Relaxed structures: amorphous SiO2/HfO2 with an oxide layer of 75% Sc and 25% Dy

Each slab has the added oxide between SiO2 below and HfO2 above. Learned potentials melted, quenched and relaxed it. DFT then relaxed only its middle, for up to 12 steps.

A slab (Dy2Hf24O108Sc6Si24), relaxed in r2SCAN:
164
Lattice="10.5 0 0 0 10.5 0 0 0 29" pbc="T T F"
O 8.038 7.598 5.283
O 9.515 9.741 5.305
O 1.297 8.131 5.368
O 1.598 0.231 5.532
O 1.614 5.299 5.485
O 8.597 4.931 5.668
O 2.584 2.646 5.782
O 6.602 9.758 5.761
Si 8.099 9.102 5.912
Si 0.568 9.525 5.866
O 4.185 0.449 6.243
Si 8.619 6.443 6.247
Si 1.216 6.733 6.209
O 0.085 3.268 6.28
Si 1.607 3.85 6.29
Si 2.69 1.112 6.365
O 10.165 6.702 6.648
Si 9.147 3.828 6.744
O 7.977 2.748 6.91
Si 5.559 10.349 6.901
O 2.138 6.81 7.544
O 8.351 9.051 7.524
O 0.426 9.484 7.492
O 6.371 1.012 7.648
O 7.773 6.522 7.619
O 2.039 4.202 7.808
O 2.243 1.185 7.935
O 9.152 0.88 8.11
Si 7.746 1.691 8.105
O 5.19 9.317 8.133
O 9.245 4.48 8.252
Si 9.56 9.828 8.28
Si 2.451 5.575 8.556
Si 8.066 5.465 8.8
O 4.051 5.562 8.802
O 6.657 4.666 8.879
O 4.283 2.994 9.095
Si 3.169 1.762 9.244
Si 5.104 4.432 9.402
O 7.401 2.113 9.639
Si 5.031 9.739 9.684
O 4.024 0.494 9.769
O 9.679 9.384 9.818
O 1.643 5.763 9.949
O 8.558 6.239 10.09
O 6.433 10.23 10.393
O 2.12 2.054 10.467
O 4.438 8.47 10.457
Si 7.174 1.093 10.883
O 5.361 4.573 10.996
Si 9.763 9.99 11.308
O 8.739 0.797 11.378
Si 8.95 5.638 11.544
Si 1.461 6.15 11.526
O 9.213 4.072 11.593
O 0.804 10.458 11.585
Si 1.735 1.286 11.848
O 2.386 7.483 11.835
O 10.374 6.407 11.902
Si 3.979 7.908 11.907
O 6.521 1.761 12.197
Si 5.907 5.427 12.271
O 4.971 6.723 12.323
O 7.501 5.861 12.354
O 9.245 8.987 12.446
O 2.041 5.008 12.492
O 3.022 0.868 12.746
O 0.805 2.158 12.872
O 4.127 9.031 13.037
Dy 8.584 2.712 13.077
O 5.594 4.488 13.53
Sc 5.153 0.782 13.616
Sc 1.432 3.819 13.862
O 6.592 10.063 14.027
Hf 8.408 9.558 14.147
Sc 2.644 9.794 14.075
O 9.164 0.854 14.211
O 10.125 3.577 14.564
O 7.47 3.316 14.92
O 5.064 2.463 15.047
Si 5.934 3.884 15.003
Hf 0.377 1.422 15.117
O 3.947 0.146 15.195
O 2.146 2.516 15.325
O 1.061 10.075 15.278
O 8.806 8.482 15.741
O 8.784 5.795 15.943
O 5.707 4.978 16.144
Sc 8.909 3.854 16.293
Hf 3.674 1.702 16.485
O 10.046 2.133 16.678
Si 8.838 7.183 16.689
O 4.495 3.086 17.749
O 10.161 7.234 17.681
O 2.301 0.881 17.833
O 7.645 7.336 17.834
O 4.863 0.478 17.9
O 7.374 3.711 17.991
Sc 6.052 5.727 17.98
O 10.007 4.176 18.082
O 2.224 7.236 18.132
O 5.067 7.518 18.057
Dy 0.934 9.158 18.127
O 7.406 0.447 18.22
O 2.002 3.965 18.166
O 10.303 0.43 18.359
Hf 0.656 2.274 18.462
Sc 6.053 9.241 18.466
Hf 6.157 2.063 18.562
Hf 0.932 5.676 18.596
O 4.618 5.441 19.401
Hf 3.651 7.369 19.541
Hf 3.473 0.418 19.631
Hf 3.49 3.782 19.584
Hf 8.82 0.319 19.66
Hf 8.631 4.007 19.661
Hf 8.697 7.39 19.706
O 9.883 8.97 19.721
O 9.802 2.29 19.901
O 4.644 9.237 19.855
O 2.154 9.28 19.949
O 4.7 2.098 20.021
O 7.346 5.671 19.997
O 9.944 5.776 19.97
O 2.084 2.129 20.083
O 2.196 5.632 20.15
O 7.37 9.07 20.072
O 7.357 2.239 20.156
O 3.269 0.413 21.753
O 8.52 0.412 21.758
O 3.267 3.913 21.756
O 8.519 3.912 21.759
O 3.27 7.413 21.752
O 8.521 7.411 21.758
O 0.741 0.412 21.946
O 5.99 3.911 21.949
O 0.741 7.413 21.949
O 5.994 7.412 21.949
O 5.992 0.413 21.95
O 0.74 3.913 21.95
Hf 1.855 2.164 22.237
Hf 7.107 2.163 22.242
Hf 1.855 5.664 22.236
Hf 7.106 5.661 22.24
Hf 1.857 9.163 22.235
Hf 7.108 9.162 22.239
Hf 4.52 0.411 23.339
Hf 9.772 0.411 23.341
Hf 4.519 3.91 23.34
Hf 9.77 3.912 23.344
Hf 4.52 7.411 23.337
Hf 9.771 7.412 23.342
O 3.224 2.164 23.712
O 8.476 2.164 23.717
O 3.223 5.667 23.711
O 8.474 5.664 23.716
O 3.225 9.166 23.709
O 8.475 9.165 23.715
O 0.418 2.161 23.763
O 5.666 2.162 23.767
O 0.417 5.663 23.765
O 5.665 5.66 23.762
O 0.418 9.163 23.762
O 5.666 9.161 23.762

A slab (Dy2Hf24O108Sc6Si24), relaxed in r2SCAN:
164
Lattice="10.5 0 0 0 10.5 0 0 0 29" pbc="T T F"
O 6.117 7.909 5.347
O 3.55 8.438 5.286
O 8.722 7.001 5.519
O 0.806 8.001 5.48
O 2.307 5.9 5.727
O 5.354 0.035 5.945
Si 2.321 7.546 5.908
O 6.654 5.325 5.988
Si 4.986 8.916 5.973
Si 7.18 6.887 6.078
O 6.625 2.439 6.35
Si 10.06 7.42 6.384
O 7.717 10.283 6.814
Si 6.469 0.862 6.87
O 0.992 3.598 6.921
Si 6.401 3.985 6.931
Si 1.484 5.181 6.976
O 0.138 6.085 7.145
O 9.618 8.591 7.436
O 4.889 4.062 7.5
O 2.421 7.739 7.523
O 7.299 7.582 7.564
O 4.834 8.659 7.579
Si 8.091 9.01 7.801
O 7.447 4.266 8.13
O 2.571 5.163 8.201
Si 1.266 2.675 8.256
O 0.709 1.144 8.368
O 2.889 2.609 8.447
Si 3.432 8.661 8.373
O 2.777 10.134 8.366
O 6.251 1.048 8.495
Si 3.678 4.028 8.567
O 7.751 9.513 9.287
Si 1.612 0.189 9.411
O 0.721 3.433 9.557
Si 7.577 4.833 9.645
Si 6.578 0.047 9.726
O 3.472 7.8 9.735
O 4.41 4.411 9.951
O 9.116 4.828 10.022
O 0.453 9.706 9.994
O 7.02 6.277 10.148
O 5.265 9.706 10.17
O 6.792 3.599 10.61
O 2.476 0.75 10.7
Si 10.157 3.757 10.696
O 7.114 0.901 10.973
O 9.204 2.446 10.966
O 9.086 7.88 11.03
Si 2.788 7.233 11.091
O 1.21 7.55 11.083
Si 5.139 3.781 11.233
Si 0.043 8.688 11.212
O 4.575 2.302 11.408
Si 7.633 7.201 11.413
Si 7.699 2.293 11.495
O 2.973 5.777 11.692
Si 5.049 9.105 11.691
O 6.473 8.281 11.9
Si 3.48 1.186 11.956
O 0.278 4.394 11.986
O 3.87 8.032 12.125
O 4.474 10.432 12.442
O 5.361 4.706 12.536
O 7.959 6.128 12.585
O 0.045 9.328 12.665
O 7.327 2.664 12.963
Sc 9.997 5.768 13.113
O 2.691 1.78 13.184
Sc 3.948 6.002 13.371
Sc 7.198 4.478 13.788
O 0.961 6.854 13.851
O 9.149 4.442 14.318
Sc 10.477 8.559 14.502
O 3.165 4.791 14.646
Dy 2.57 2.663 15.137
O 3.679 7.557 15.126
O 9.227 6.975 15.158
O 6.269 7.681 15.204
O 8.943 9.666 15.268
O 4.101 1.13 15.674
O 6.852 4.81 15.662
Dy 1.881 6.233 15.705
O 1.551 0.828 15.87
O 7.208 1.139 15.88
Sc 2.914 9.849 15.879
Si 4.965 7.725 16.143
O 1.219 8.444 16.116
Hf 9.115 5.108 16.198
Sc 7.885 8.036 16.171
Si 8.532 0.335 16.328
O 0.632 4.395 16.278
O 4.823 9.278 16.732
Hf 5.555 1.008 16.918
O 9.661 1.272 16.915
O 4.986 6.515 17.273
O 5.394 2.947 17.517
O 8.282 3.787 17.526
O 7.783 6.427 17.515
O 7.892 9.76 17.495
O 2.518 2.93 17.635
Hf 6.332 4.786 17.687
O 10.319 6.335 17.684
Hf 1.057 1.117 17.812
O 2.474 9.857 17.833
O 2.306 6.394 17.927
Hf 1.01 8.179 18.249
Hf 1.019 4.543 18.373
O 0.07 10.046 18.576
O 0.191 2.669 18.784
O 4.877 0.912 18.883
Hf 3.812 2.854 19.174
O 4.848 4.732 19.184
Hf 8.813 3.039 19.327
Hf 8.826 6.423 19.326
Hf 3.83 6.477 19.294
O 4.812 8.174 19.43
Hf 8.733 9.733 19.392
Hf 3.762 9.82 19.411
O 10.042 8.002 19.592
O 2.424 1.203 19.747
O 7.973 1.175 19.716
O 7.453 4.692 19.715
O 10.028 4.793 19.698
O 2.428 4.549 19.807
O 7.593 8.13 19.83
O 2.295 8.166 19.814
O 8.774 2.914 21.45
O 3.526 6.405 21.45
O 8.774 6.41 21.449
O 3.528 9.906 21.445
O 8.78 9.908 21.449
O 3.525 2.916 21.451
O 0.995 2.909 21.641
O 6.245 2.91 21.644
O 0.996 6.408 21.641
O 6.246 6.408 21.646
O 1 9.909 21.648
O 6.251 9.907 21.638
Hf 2.112 1.16 21.93
Hf 7.363 1.161 21.926
Hf 2.115 4.66 21.932
Hf 7.364 4.66 21.932
Hf 2.115 8.157 21.928
Hf 7.366 8.158 21.932
Hf 4.777 2.909 23.037
Hf 10.026 2.909 23.035
Hf 4.777 6.407 23.038
Hf 10.028 6.408 23.035
Hf 4.78 9.906 23.03
Hf 10.027 9.908 23.037
O 3.48 1.161 23.401
O 8.728 1.163 23.403
O 3.481 4.666 23.411
O 8.732 4.666 23.408
O 3.484 8.159 23.4
O 8.734 8.161 23.407
O 0.671 1.16 23.459
O 5.922 1.156 23.451
O 0.675 4.656 23.458
O 5.926 4.655 23.462
O 0.677 8.156 23.458
O 5.927 8.16 23.458

A slab (Dy2Hf24O108Sc6Si24), relaxed in r2SCAN:
164
Lattice="10.5 0 0 0 10.5 0 0 0 29" pbc="T T F"
O 10.174 3.996 5.371
O 0.719 6.55 5.439
O 10.313 9.225 5.532
O 7.575 3.194 5.673
O 2.319 4.42 5.749
O 6.128 1.006 5.849
O 9.475 1.37 5.762
O 4.923 3.544 6.024
Si 0.816 5 6.003
Si 9.132 2.937 6.079
Si 0.765 8.012 6.142
O 2.261 8.677 6.203
O 4.152 6.164 6.292
Si 10.264 0.127 6.416
Si 6.217 2.586 6.35
O 5.412 8.695 6.426
Si 3.755 4.588 6.522
O 3.888 0.28 6.602
O 1.303 0.606 6.632
Si 5.433 10.312 6.743
Si 2.505 10.096 7.005
Si 4.936 7.294 7.168
O 0.504 5.069 7.601
O 6.242 6.45 7.615
O 9.269 3.171 7.684
O 0.287 7.834 7.687
O 9.679 10.195 7.879
O 6.409 2.52 7.975
O 8.171 8.088 8.036
O 3.454 4.271 8.086
O 6.099 10.469 8.226
Si 9.619 8.668 8.437
Si 9.75 4.507 8.469
O 4.032 7.667 8.472
O 8.523 5.543 8.595
Si 7.463 6.754 8.608
O 2.544 9.824 8.597
Si 6.594 1.3 9.036
O 1.669 2.779 9.424
Si 2.8 3.963 9.496
Si 3.495 8.803 9.482
O 8.037 1.355 9.7
O 10.002 4.071 9.992
O 10.035 8.538 9.972
O 7.168 6.982 10.188
O 4.81 9.434 10.22
O 5.546 1.405 10.286
O 2.112 5.269 10.264
O 3.93 3.463 10.525
Si 0.502 2.93 10.554
O 2.615 8.354 10.78
O 10.213 1.619 10.983
Si 4.791 0.271 11.144
Si 8.704 1.115 11.145
O 5.323 5.569 11.122
O 3.18 0.409 11.452
Si 9.888 8.953 11.527
O 8.71 10.073 11.51
Si 6.582 6.486 11.634
Si 4.551 4.317 11.743
Si 1.777 5.012 11.85
O 1.118 3.53 11.91
Si 2.383 9.508 11.916
O 0.781 9.701 12.049
O 7.83 1.788 12.392
O 6.036 7.682 12.522
O 9.463 7.781 12.465
O 5.617 0.132 12.57
O 3.243 4.867 12.62
O 7.524 5.507 12.606
O 5.431 3.452 12.715
O 1.058 5.974 12.886
Si 6.892 0.79 13.407
O 2.998 9.302 13.398
Hf 7.155 3.799 13.741
Dy 9.592 6.396 14.006
O 7.714 10.136 14.104
Dy 5.089 8.443 14.181
O 0.088 1.087 14.489
O 6.369 1.882 14.471
O 9.036 4.13 14.481
Sc 1.845 0.145 14.587
Hf 2.361 5.396 14.657
O 1.407 3.631 14.754
O 3.881 6.783 14.8
O 6.235 4.354 15.315
Hf 10.271 2.888 15.447
O 0.866 6.345 15.516
O 9.049 8.051 15.482
O 0.823 9.317 15.46
Hf 9.296 10.139 15.466
Sc 4.729 2.758 15.554
O 3.205 1.23 15.693
O 3.689 4.375 15.77
O 6.26 7.488 15.757
O 8.814 1.526 16.205
Sc 5.092 5.84 16.212
Sc 0.285 7.768 16.748
O 7.597 9.822 16.932
Hf 7.643 7.771 17.142
O 10.24 3.465 17.412
O 9.245 6.522 17.448
O 4.771 2.456 17.55
O 9.97 9.893 17.529
O 4.12 9.828 17.698
Hf 3.272 1.088 17.754
O 6.757 5.786 17.818
Sc 8.598 4.682 18.021
O 4.077 6.224 17.958
Hf 8.258 0.921 18.06
O 7.449 2.888 18.285
O 1.343 8.055 18.509
O 1.514 1.428 18.561
O 6.503 8.161 18.855
O 1.783 4.617 19.116
Sc 2.412 6.492 19.139
O 6.6 0.646 19.179
Hf 5.775 2.601 19.331
Hf 0.573 3.148 19.274
Hf 5.527 6.346 19.309
Hf 0.171 9.576 19.35
Hf 5.234 9.644 19.283
O 9.545 0.97 19.644
O 4.175 1.084 19.691
O 9.434 4.351 19.729
O 9.35 8.291 19.719
O 5.032 4.438 19.786
O 4.082 7.903 19.794
O 2.449 2.768 21.317
O 7.7 2.77 21.321
O 2.441 6.254 21.32
O 7.691 6.254 21.322
O 2.448 9.758 21.319
O 7.7 9.758 21.32
O 4.974 2.763 21.514
O 10.223 2.76 21.511
O 4.967 6.262 21.521
O 10.217 6.256 21.516
O 4.97 9.759 21.515
O 10.224 9.755 21.508
Hf 3.859 1.012 21.803
Hf 9.11 1.007 21.802
Hf 3.853 4.511 21.806
Hf 9.1 4.507 21.807
Hf 3.853 8.009 21.807
Hf 9.105 8.005 21.804
Hf 1.191 2.759 22.899
Hf 6.442 2.762 22.904
Hf 1.186 6.255 22.903
Hf 6.437 6.26 22.907
Hf 1.19 9.755 22.899
Hf 6.44 9.759 22.901
O 0.043 1.005 23.326
O 2.481 1.011 23.268
O 5.293 1.011 23.329
O 7.733 1.012 23.268
O 0.036 4.506 23.333
O 2.477 4.508 23.277
O 5.286 4.511 23.336
O 7.727 4.511 23.282
O 0.039 8.008 23.332
O 2.478 8.007 23.274
O 5.289 8.014 23.337
O 7.73 8.007 23.272

A slab (Dy2Hf24O108Sc6Si24), relaxed in r2SCAN:
164
Lattice="10.5 0 0 0 10.5 0 0 0 29" pbc="T T F"
O 3.506 0.895 5.304
O 6.03 0.002 5.431
O 8.492 1.073 5.532
O 0.724 1.404 5.454
O 3.828 8.836 5.743
Si 4.524 10.298 5.967
Si 2.151 1.126 6.187
Si 9.848 1.529 6.311
O 1.508 7.546 6.304
Si 7.138 0.727 6.377
O 4.62 3.964 6.416
O 7.426 4.479 6.36
O 1.972 4.996 6.513
O 9.909 5.659 6.594
O 9.697 3.078 6.718
Si 2.565 8.672 6.787
O 6.497 2.115 6.947
O 1.912 10.171 6.908
Si 6.124 3.7 7.019
Si 0.924 6.165 6.978
O 2.488 2.455 7.082
Si 3.104 3.962 7.083
Si 8.919 4.444 7.066
O 4.598 0.019 7.605
O 9.974 0.565 7.624
O 7.571 10.186 7.56
O 3.237 8.404 8.261
Si 8.942 10.105 8.442
O 3.309 4.565 8.548
O 0.801 6.593 8.547
O 6.092 4.233 8.562
O 8.658 4.427 8.684
O 9.435 8.549 8.677
Si 4.135 9.627 8.89
Si 4.703 4.33 9.406
Si 0.013 7.669 9.5
O 3.467 0.378 9.761
O 8.588 0.117 9.907
O 4.402 2.844 9.893
Si 8.859 3.664 10.133
O 5.951 0.728 10.204
O 1.035 8.722 10.192
O 4.759 8.759 10.161
O 7.742 2.525 10.358
O 10.33 2.937 10.418
Si 4.508 1.387 10.498
O 5.071 5.425 10.523
Si 7.471 0.97 10.728
O 9.642 7.019 10.684
O 8.581 4.746 11.294
O 0.566 0.535 11.446
Si 1.188 9.533 11.592
Si 0.389 2.135 11.736
Si 4.109 8.592 11.657
Si 9.402 5.989 11.927
Si 4.541 5.625 12.047
O 3.738 7.049 12.035
O 2.762 9.453 11.951
O 4.255 1.697 12.083
O 7.625 0.435 12.203
O 3.497 4.41 12.203
O 1.801 2.579 12.355
Si 3.324 2.897 12.727
O 0.239 5.589 12.672
O 5.188 9.138 12.712
O 0.371 8.814 12.801
O 9.852 2.461 12.93
O 8.403 6.732 13.013
Dy 8.662 9.201 13.033
O 5.641 5.566 13.218
O 7.515 3.162 13.975
Si 8.859 2.239 14.176
Dy 1.029 6.977 14.155
O 3.824 2.887 14.258
Sc 7.264 5.522 14.269
Si 5.487 9.167 14.304
O 8.812 0.619 14.404
O 7.089 8.862 14.431
Sc 5.831 2.211 14.734
O 5.555 0.173 14.938
O 2.082 5.247 14.948
O 4.769 8.059 15.183
O 9.358 8.756 15.366
O 9.538 2.777 15.57
Sc 0.474 4.202 15.715
O 10.068 6.088 15.665
O 1.77 8.319 15.724
Hf 3.519 4.248 15.928
Hf 7.668 10.268 15.917
O 5.463 3.668 16.004
O 7.238 6.466 16.049
Sc 0.446 9.812 16.148
O 2.014 2.965 16.329
O 7.054 1.639 16.35
Hf 8.977 7.298 16.801
Sc 5.439 7.417 16.965
O 3.749 6.14 17.075
O 9.259 0.311 17.158
O 7.252 8.88 17.424
O 1.743 0.088 17.476
O 10.485 4.058 17.608
Hf 2.252 7.832 17.627
Hf 8.988 2.389 17.704
O 7.526 3.883 17.734
O 0.179 8.477 17.722
O 4.021 8.691 17.814
Sc 5.814 2.662 17.881
O 3.804 3.711 17.929
O 4.269 1.275 18.19
Hf 2.231 2.213 18.308
O 9.043 6.292 18.642
O 0.13 1.741 18.727
O 5.727 6.286 18.809
O 7.419 1.449 18.852
O 1.956 6.219 18.881
Hf 3.952 5.25 19.129
Hf 7.396 5.111 19.242
Hf 7.426 10.047 19.23
Hf 3.787 10.16 19.23
Hf 0.493 10.263 19.185
Hf 0.276 5.067 19.265
O 2.096 8.891 19.61
O 1.979 3.782 19.695
O 5.644 3.869 19.694
O 2.225 0.91 19.82
O 9.104 3.879 19.784
O 9.179 9.33 19.761
O 5.635 9.366 19.771
O 0.382 5.021 21.366
O 3.867 5.022 21.366
O 7.372 5.021 21.361
O 0.38 10.273 21.369
O 3.876 10.271 21.373
O 7.379 10.272 21.375
O 0.381 2.495 21.568
O 3.879 2.495 21.566
O 7.383 2.496 21.563
O 0.375 7.747 21.561
O 3.874 7.746 21.567
O 7.376 7.745 21.558
Hf 5.629 3.611 21.847
Hf 2.129 3.612 21.854
Hf 9.132 3.61 21.85
Hf 2.125 8.863 21.854
Hf 5.626 8.863 21.857
Hf 9.127 8.863 21.853
Hf 7.374 6.276 22.946
Hf 0.381 1.024 22.957
Hf 3.88 1.026 22.957
Hf 7.381 1.028 22.957
Hf 0.375 6.277 22.951
Hf 3.872 6.273 22.951
O 2.126 4.983 23.328
O 5.622 4.982 23.316
O 9.125 4.985 23.317
O 2.128 10.232 23.329
O 5.629 10.233 23.33
O 9.134 10.232 23.327
O 2.132 2.175 23.384
O 5.633 2.175 23.377
O 9.13 2.176 23.384
O 2.121 7.425 23.381
O 5.627 7.423 23.379
O 9.122 7.425 23.378

A slab (Dy2Hf24O108Sc6Si24), relaxed in r2SCAN:
164
Lattice="10.5 0 0 0 10.5 0 0 0 29" pbc="T T F"
O 4.682 3.587 5.436
O 3.889 1.062 5.52
O 7.399 4.626 5.548
O 5.248 6.187 5.514
O 4.439 8.883 5.61
O 2.062 2.992 5.873
Si 5.783 4.693 5.931
O 0.279 1.008 5.953
O 9.86 3.636 6.124
Si 3.622 2.554 6.159
O 8.658 9.953 6.209
O 9.553 6.292 6.282
Si 5.192 7.603 6.308
Si 4.602 10.347 6.317
Si 0.587 2.57 6.445
Si 8.778 4.847 6.449
O 6.201 0.14 6.485
O 6.732 8.081 6.585
O 0.325 8.695 6.72
Si 10.162 10.208 6.75
Si 7.301 9.563 6.988
Si 10.303 7.266 7.374
O 5.727 4.439 7.524
O 4.367 7.405 7.679
O 3.867 2.398 7.779
O 4.069 10.345 7.863
O 8.222 4.952 7.995
O 1.017 6.368 7.99
O 0.714 2.523 8.06
O 10.142 0.188 8.304
O 9.318 7.638 8.618
O 7.586 9.566 8.59
Si 6.739 4.906 8.681
Si 4.22 1.172 8.805
Si 10.347 1.604 9.072
Si 4.479 6.776 9.152
O 5.96 6.162 9.292
Si 1.734 7.133 9.3
O 1.885 8.777 9.294
O 5.588 1.594 9.524
O 3.066 6.19 9.548
Si 8.456 8.594 9.556
O 6.81 3.857 9.875
O 3.23 0.681 9.965
O 9.123 2.133 10.001
O 4.718 8.169 10.061
O 0.794 0.86 10.22
Si 1.99 10.191 10.29
O 0.786 6.722 10.482
Si 5.866 2.77 10.648
O 7.343 7.851 10.688
O 9.437 8.773 10.856
O 4.551 3.402 11.281
Si 5.701 8.239 11.32
Si 8.591 1.955 11.586
O 6.96 2.101 11.673
O 9.257 6.214 11.799
O 1.974 9.655 11.775
Si 0.431 6.24 11.939
Si 8.593 7.678 11.902
O 5.441 6.856 12.094
O 5.951 9.546 12.166
O 8.839 0.505 12.29
O 1.393 5.066 12.471
O 9.265 3.001 12.619
Sc 3.28 3.929 12.805
Dy 0.145 9.658 12.813
O 0.576 7.401 13.064
O 8.416 8.549 13.218
O 3.291 2.093 13.509
Si 5.817 6.243 13.543
Sc 7.259 10.249 13.549
O 5.009 4.849 13.697
O 7.41 6.076 13.712
Sc 1.314 6.057 14.541
Hf 9.044 2.849 14.592
O 5.3 7.34 14.622
O 2.561 4.441 14.749
Si 3.784 1.335 14.825
O 7.904 1.209 14.931
O 0.508 9.681 14.871
O 10.252 4.505 14.995
O 3.407 10.295 15.017
O 5.397 1.594 15.072
O 7.577 3.991 15.384
Hf 8.505 5.876 15.44
O 2.62 7.245 15.372
O 6.479 9.582 15.481
Dy 5.308 3.802 15.634
O 10.471 1.982 15.779
O 10.248 6.92 15.835
Hf 2.039 9.096 15.785
Si 6.004 8.064 15.89
Sc 1.443 3.432 16.009
O 3.21 2.224 16.124
O 7.304 7.196 16.266
Hf 6.683 0.871 16.645
O 4.905 8.089 17.102
O 4.72 5.092 17.278
O 1.641 5.131 17.429
O 8.492 10.496 17.433
O 8.891 5.391 17.474
O 1.654 10.398 17.459
O 5.031 0.186 17.622
Hf 10.254 1.113 17.649
O 6.072 2.745 17.602
Sc 3.454 6.697 17.619
O 1.682 7.841 17.578
Hf 0.082 6.533 17.754
Sc 3.265 1.247 17.982
O 1.301 2.492 18.031
O 9.043 2.506 18.371
Hf 5.164 4.062 18.924
O 10.118 8.043 18.998
O 6.888 8.116 18.963
Hf 5.194 9.19 19.038
Hf 8.651 4.239 19.063
Hf 1.672 9.159 19.144
Hf 8.408 9.296 19.133
O 3.569 2.826 19.157
Hf 1.895 4.035 19.171
O 3.481 8.048 19.228
O 10.434 0.095 19.5
O 10.482 5.117 19.531
O 3.414 5.351 19.517
O 3.249 0.03 19.601
O 6.857 0.07 19.643
O 6.861 4.974 19.561
O 1.633 4.096 21.222
O 5.132 4.096 21.221
O 8.627 4.098 21.224
O 1.643 9.346 21.218
O 5.144 9.345 21.223
O 8.639 9.348 21.219
O 1.636 1.375 21.412
O 5.137 1.374 21.419
O 8.636 1.378 21.415
O 1.637 6.624 21.416
O 5.139 6.625 21.418
O 8.638 6.625 21.417
Hf 3.386 0.261 21.702
Hf 6.887 0.261 21.705
Hf 10.386 0.263 21.697
Hf 3.387 5.512 21.703
Hf 6.886 5.51 21.706
Hf 10.386 5.512 21.704
Hf 1.633 2.847 22.805
Hf 5.133 2.849 22.807
Hf 8.633 2.848 22.808
Hf 1.64 8.099 22.804
Hf 5.141 8.098 22.808
Hf 8.64 8.098 22.805
O 3.381 1.703 23.227
O 6.885 1.701 23.233
O 10.385 1.7 23.229
O 3.382 4.146 23.179
O 6.877 4.143 23.182
O 10.379 4.143 23.178
O 3.389 6.955 23.227
O 6.891 6.951 23.233
O 10.39 6.952 23.232
O 3.391 9.397 23.179
O 6.892 9.394 23.181
O 10.389 9.394 23.171

A slab (Dy2Hf24O108Sc6Si24), relaxed in r2SCAN:
164
Lattice="10.5 0 0 0 10.5 0 0 0 29" pbc="T T F"
O 6.337 0.711 5.335
O 6.951 3.549 5.265
O 4.456 2.57 5.636
O 8.089 6.135 5.591
O 9.718 8.455 5.648
Si 6.037 2.273 5.777
O 7.079 8.586 5.817
O 1.895 8.942 5.799
O 0.237 0.528 5.942
Si 7.242 4.876 6.237
Si 8.378 7.651 6.183
Si 0.393 9.435 6.241
O 2.039 2.406 6.272
O 3.613 6.975 6.327
O 4.548 9.423 6.306
Si 6.135 9.835 6.256
O 5.799 5.492 6.631
Si 3.227 8.515 6.654
Si 0.662 1.818 6.848
O 9.952 2.892 6.763
Si 3.451 2.865 6.891
O 3.433 4.455 7.173
Si 4.321 5.8 7.197
O 6.229 2.314 7.374
O 8.01 4.345 7.582
O 8.595 7.397 7.77
O 6.647 10.227 7.754
O 0.296 9.447 7.854
Si 8.977 3.139 8.046
O 2.76 8.645 8.228
O 3.767 2.085 8.309
Si 6.831 1.205 8.375
O 0.946 1.65 8.459
O 8.358 1.677 8.477
O 4.397 6.359 8.694
Si 1.286 8.733 8.916
O 0.512 7.299 9.092
Si 9.348 7.321 9.217
O 9.819 3.376 9.451
O 5.926 1.347 9.716
Si 4.37 1.809 9.784
Si 0.699 2.571 9.759
O 1.808 3.691 10.005
O 8.98 5.978 9.961
O 8.76 8.605 10.104
Si 4.685 6.186 10.267
O 1.457 9.456 10.317
O 3.487 0.616 10.446
O 5.987 5.324 10.478
O 4.225 3.075 10.76
O 0.925 1.45 11.001
O 3.376 5.545 10.982
Si 2.076 0.21 11.075
Si 2.932 4.006 11.142
O 4.836 7.63 11.111
Dy 7.759 5.551 11.519
Si 8.578 8.979 11.686
O 7.295 10.032 12.044
O 9.862 9.719 12.235
O 8.218 7.582 12.47
O 2.385 3.692 12.591
Si 4.927 7.647 12.718
O 2.167 10.375 12.658
O 9.271 2.43 12.921
Sc 0.033 0.882 12.994
O 5.934 6.531 13.319
O 5.165 9.245 13.296
O 8.818 5.128 13.5
Si 6.526 10.2 13.454
O 3.562 7.448 13.604
O 7.005 3.454 13.691
Si 8.646 3.545 13.88
O 5.963 1.108 14.066
Sc 3.086 9.378 14.124
O 1.154 1.802 14.389
Sc 7.873 6.796 14.39
Sc 2.399 3.346 14.488
O 4.48 3.438 14.649
O 7.473 9.443 14.589
Si 5.935 2.693 14.659
O 10.001 10.38 14.894
O 1.925 5.216 15.157
Dy 4.419 5.939 15.165
O 9.34 3.392 15.368
Si 8.656 9.932 15.646
O 6.485 6.665 15.834
Sc 10.444 1.7 15.936
O 2.817 10.117 15.868
Sc 0.153 4.932 16.022
O 9.079 6.34 16.03
O 6.535 2.949 16.124
O 8.272 0.777 16.488
O 3.555 7.387 16.477
O 1.279 3.139 16.565
O 8.633 8.853 16.86
Hf 7.669 6.72 17.464
O 0.599 0.833 17.722
Hf 2.356 10.251 17.735
O 3.608 4.869 17.785
O 0.978 5.3 17.923
Hf 2.537 6.708 17.925
O 6.078 1.301 18.045
Hf 7.256 3.153 17.954
O 6.396 5.082 17.987
O 1.348 8.425 17.978
O 3.198 1.605 18.075
O 6.56 8.459 18.095
O 8.905 4.402 18.167
Hf 7.561 10.321 18.24
Hf 2.314 3.391 18.274
O 8.531 1.801 18.854
O 9.159 6.934 19.052
O 3.897 9.902 19.064
O 3.853 6.876 19.401
Hf 10.267 1.222 19.517
Hf 4.765 1.418 19.481
Hf 5.02 5.006 19.463
Hf 10.165 5.182 19.457
Hf 10.497 8.425 19.501
O 9.122 9.928 19.463
Hf 5.225 8.403 19.564
O 0.791 3.18 19.748
O 6.284 3.228 19.848
O 3.768 3.299 19.801
O 1.07 6.701 20.03
O 1.143 10.188 20.003
O 6.302 10.22 20.027
O 6.29 6.65 20.064
O 5.134 1.446 21.629
O 10.385 1.446 21.622
O 5.134 4.946 21.629
O 10.385 4.947 21.623
O 5.135 8.445 21.628
O 10.386 8.445 21.624
O 2.412 1.441 21.824
O 7.66 1.441 21.824
O 2.412 4.941 21.822
O 7.661 4.942 21.823
O 2.414 8.441 21.82
O 7.663 8.44 21.824
Hf 1.3 3.191 22.107
Hf 6.549 3.191 22.113
Hf 1.3 6.691 22.106
Hf 6.549 6.691 22.113
Hf 1.3 10.191 22.108
Hf 6.55 10.19 22.113
Hf 3.885 1.439 23.213
Hf 9.137 1.44 23.208
Hf 3.884 4.94 23.213
Hf 9.136 4.941 23.209
Hf 3.885 8.439 23.212
Hf 9.137 8.439 23.21
O 2.74 3.192 23.635
O 5.181 3.193 23.587
O 7.992 3.191 23.635
O 10.432 3.192 23.579
O 2.739 6.691 23.634
O 5.18 6.694 23.587
O 7.992 6.69 23.637
O 10.433 6.693 23.581
O 2.74 10.19 23.635
O 5.181 10.193 23.585
O 7.992 10.19 23.636
O 10.432 10.194 23.58
